Relaxed structures: Al0.125Ga0.875As/In0.125Ga0.875As0.6875Sb0.3125 on GaAs(001)

Each layer is strained to the substrate's lattice, and an alloy is one quasirandom cell.

A superlattice of the two layers (Al4As42Ga41In3Sb6), relaxed in r2SCAN:
96
Lattice="7.9917 0 0 0 7.9917 0 0 0 35.0402" pbc="T T T"
Ga 3.994 7.972 0.617
Ga 3.992 4.017 0.651
Ga 7.989 4.083 0.667
Al 7.986 7.876 0.685
As 2 4.02 2.082
As 5.986 4.019 2.082
As 2.009 7.965 2.073
As 5.976 7.965 2.076
Ga 1.995 1.997 3.479
Al 5.992 1.995 3.476
Ga 2.015 5.994 3.526
Ga 5.972 5.992 3.525
As 3.996 1.999 4.905
As 7.987 1.996 4.902
As 7.99 5.995 4.922
As 3.994 5.992 4.957
Ga 0 0.004 6.335
Ga 0 3.992 6.337
Ga 3.993 0.01 6.351
Ga 3.993 3.985 6.353
As 1.991 0.004 7.763
As 5.998 0.005 7.761
As 1.993 3.992 7.767
As 5.996 3.991 7.765
Ga 1.992 1.996 9.188
Ga 5.999 1.996 9.188
Ga 1.993 5.995 9.182
Ga 5.998 5.996 9.18
As -0.001 1.994 10.615
As 3.996 1.988 10.598
As 0 5.997 10.614
As 3.995 6.004 10.594
Ga 3.995 -0.001 12.037
Al 7.991 0.001 12.039
Ga 3.997 3.998 11.991
Ga 7.991 3.993 12.032
As 2.021 3.991 13.427
As 5.971 3.987 13.431
As 1.997 0.005 13.463
As 5.995 0.008 13.462
Ga 2.025 2.015 14.881
Al 5.972 2.011 14.882
Ga 2.012 5.977 14.856
Ga 5.984 5.979 14.853
As 0.001 5.912 16.239
As 0.002 2.089 16.252
As 3.998 5.994 16.292
As 3.999 1.99 16.351
Ga 4.002 4.024 17.736
Ga 0 4.007 17.753
In 0.012 7.991 17.782
Ga 3.99 7.954 17.762
As 2.014 4.033 19.167
As 5.985 4.018 19.184
As 2.105 7.955 19.305
As 5.894 7.96 19.276
Ga 2.094 2.044 20.576
Ga 5.916 2.012 20.593
Ga 2.018 5.945 20.724
Ga 5.975 5.969 20.701
Sb 0.02 2.007 22.112
As 3.996 2.04 22.069
As 7.98 5.949 22.146
As 4.009 5.959 22.168
Ga 3.976 0.048 23.482
Ga 4.053 3.951 23.584
Ga 0.043 7.892 23.605
Ga 7.93 4.054 23.707
Sb 5.968 0.095 25.113
As 5.946 3.894 25.105
Sb 2.049 0.013 25.233
Sb 2.048 3.997 25.224
In 5.866 5.898 26.707
Ga 5.972 2.092 26.78
Ga 2.152 5.992 26.836
Ga 2.003 2.021 26.895
As 7.955 2.115 28.245
As 4.013 2.017 28.321
Sb 0.064 5.917 28.315
As 3.954 5.988 28.429
Ga 3.998 0.016 29.798
Ga 3.979 3.987 29.813
In 7.969 0.124 29.9
Ga 0.006 3.909 29.908
As 2.03 3.967 31.302
As 5.953 3.988 31.28
As 2.117 0.019 31.357
As 5.855 0.004 31.375
Ga 2.125 2.009 32.749
Ga 5.859 2.022 32.732
Ga 2.016 5.976 32.749
Ga 5.964 5.969 32.764
Sb 7.984 1.987 34.202
As 3.986 5.973 34.22
As 7.99 5.992 34.177
As 3.997 2.018 34.285
